Relaxed surfaces of TaBO4 (I41/amd)

Miller indices refer to the conventional cell with roughly a = 6.2 Å, c = 5.5 Å. A slab's termination, or an adsorbate's site, needn't be the most stable one. Unless it was free, the lattice is the bulk crystal's, which may come from another functional.

A (101) slab (4 B, 16 O and 4 Ta atoms), relaxed in r2SCAN:
24
Lattice="5.1841 0 0 -1.4489 4.9774 0 0 0 22.0982" pbc="T T F"
O 1.467 0.844 7.455
B 2.512 0.06 7.803
O 3.77 3.006 7.932
O 3.838 0.447 8.102
O 1.062 3.656 8.102
Ta 0.082 1.884 8.506
Ta 2.805 3.731 9.462
O 0.401 0.244 9.795
O 1.745 2.035 9.795
O 4.377 2.551 10.165
B 1.603 0.742 10.491
O 1.319 4.845 10.497
B 4.193 2.689 11.607
O 3.028 3.563 11.601
O 1.419 0.88 11.933
O 4.051 1.396 12.304
O 0.211 3.187 12.304
Ta 1.542 4.678 12.637
Ta 0.53 1.547 13.592
O 1.958 2.984 13.996
O 3.285 4.752 13.996
O 2.026 0.425 14.166
B 3.284 3.371 14.295
O 4.329 2.587 14.643

A (101) slab with H added as an adsorbate (4 B, 1 H, 16 O and 4 Ta atoms, net moment 1 μB), relaxed in r2SCAN with the first 12 atoms held:
25
Lattice="5.1841 0 0 -1.4489 4.9774 0 0 0 22.0982" pbc="T T F"
O 1.467 0.844 6.205
B 2.512 0.06 6.553
O 3.77 3.006 6.682
O 3.838 0.447 6.852
O 1.062 3.656 6.852
Ta 0.082 1.884 7.256
Ta 2.805 3.731 8.212
O 0.401 0.244 8.545
O 1.745 2.035 8.545
O 4.377 2.551 8.915
B 1.603 0.742 9.241
O 1.319 4.845 9.247
O 3.003 3.574 10.324
B 4.177 2.699 10.356
O 1.444 0.856 10.713
O 3.993 1.432 11.058
O 0.141 3.256 11.078
Ta 1.577 4.65 11.306
Ta 0.449 1.625 12.345
O 1.898 3.025 12.727
O 3.25 4.779 12.732
O 2.097 0.441 12.998
B 3.212 3.416 13.066
O 4.193 2.61 13.463
H 2.694 0.754 13.686

A (101) slab (4 B, 16 O and 4 Ta atoms), relaxed in HSE06+D4 with the first 12 atoms held:
24
Lattice="5.1841 0 0 -1.4489 4.9774 0 0 0 22.0982" pbc="T T F"
O 1.467 0.844 6.205
B 2.512 0.06 6.553
O 3.77 3.006 6.682
O 3.838 0.447 6.852
O 1.062 3.656 6.852
Ta 0.082 1.884 7.256
Ta 2.805 3.731 8.212
O 0.401 0.244 8.545
O 1.745 2.035 8.545
O 4.377 2.551 8.915
B 1.603 0.742 9.241
O 1.319 4.845 9.247
B 4.191 2.691 10.345
O 3.026 3.565 10.334
O 1.418 0.881 10.67
O 4.051 1.399 11.037
O 0.207 3.186 11.037
Ta 1.537 4.682 11.367
Ta 0.521 1.554 12.313
O 1.949 2.994 12.712
O 3.273 4.758 12.712
O 2.013 0.434 12.883
B 3.275 3.378 13.009
O 4.317 2.595 13.356

A (101) slab with H added as an adsorbate (4 B, 1 H, 16 O and 4 Ta atoms, net moment 1 μB), relaxed in HSE06+D4 with the first 12 atoms held:
25
Lattice="5.1841 0 0 -1.4489 4.9774 0 0 0 22.0982" pbc="T T F"
O 1.467 0.844 6.205
B 2.512 0.06 6.553
O 3.77 3.006 6.682
O 3.838 0.447 6.852
O 1.062 3.656 6.852
Ta 0.082 1.884 7.256
Ta 2.805 3.731 8.212
O 0.401 0.244 8.545
O 1.745 2.035 8.545
O 4.377 2.551 8.915
B 1.603 0.742 9.241
O 1.319 4.845 9.247
B 4.173 2.705 10.349
O 2.997 3.579 10.303
O 1.445 0.852 10.699
O 3.985 1.437 11.041
O 0.131 3.267 11.059
Ta 1.571 4.655 11.293
Ta 0.441 1.633 12.323
O 1.895 3.028 12.682
O 3.222 4.784 12.7
O 2.078 0.432 12.96
B 3.206 3.421 13.029
O 4.187 2.629 13.435
H 2.627 0.641 13.718
